Relaxed surfaces of CdAg2GeS4 (I-42m)

Miller indices refer to the conventional cell with roughly a = 5.6 Å, c = 11.5 Å. A slab's termination, or an adsorbate's site, needn't be the most stable one. Unless it was free, the lattice is the bulk crystal's, which may come from another functional.

A (001) slab (6 Ag, 3 Cd, 3 Ge and 12 S atoms), relaxed in r2SCAN:
24
Lattice="5.6073 0 0 0 5.6073 0 0 0 31.9613" pbc="T T F"
Ag 0 2.804 8.329
S 1.79 1.36 8.732
S 3.817 4.247 8.732
Cd 0 0 10.064
Ge 2.804 2.804 10.132
S 4.114 1.579 11.475
S 1.493 4.028 11.475
Ag 2.804 0 12.972
Ag 0 2.804 13.133
S 1.283 1.238 14.631
S 4.324 4.37 14.631
Ge 0 0 15.981
Cd 2.804 2.804 15.981
S 4.324 1.238 17.331
S 1.283 4.37 17.331
Ag 0 2.804 18.828
Ag 2.804 0 18.989
S 1.493 1.579 20.486
S 4.114 4.028 20.486
Ge 2.804 2.804 21.829
Cd 0 0 21.897
S 3.817 1.36 23.23
S 1.79 4.247 23.23
Ag 0 2.804 23.632

A (001) slab (6 Ag, 3 Cd, 3 Ge and 12 S atoms), relaxed in r2SCAN with the first 12 atoms held:
24
Lattice="5.6073 0 0 0 5.6073 0 0 0 30.3838" pbc="T T F"
S 4.346 1.261 11.476
S 1.261 4.346 11.476
Ag 2.804 0 13.054
Ag 0 2.804 13.054
S 1.543 1.543 14.631
S 4.065 4.065 14.631
Cd 0 0 15.981
Ge 2.804 2.804 15.981
S 4.065 1.543 17.33
S 1.543 4.065 17.33
Ag 2.804 0 18.908
Ag 0 2.804 18.908
Ag 2.804 0 7.318
Ag 0 2.804 7.318
S 1.276 1.276 8.705
S 4.331 4.331 8.705
Ge 0 0 10.136
Cd 2.804 2.804 10.151
S 1.277 1.277 20.392
S 4.33 4.33 20.392
Ge 0 0 21.789
Cd 2.804 2.804 21.918
S 4.374 1.233 23.103
S 1.233 4.374 23.103
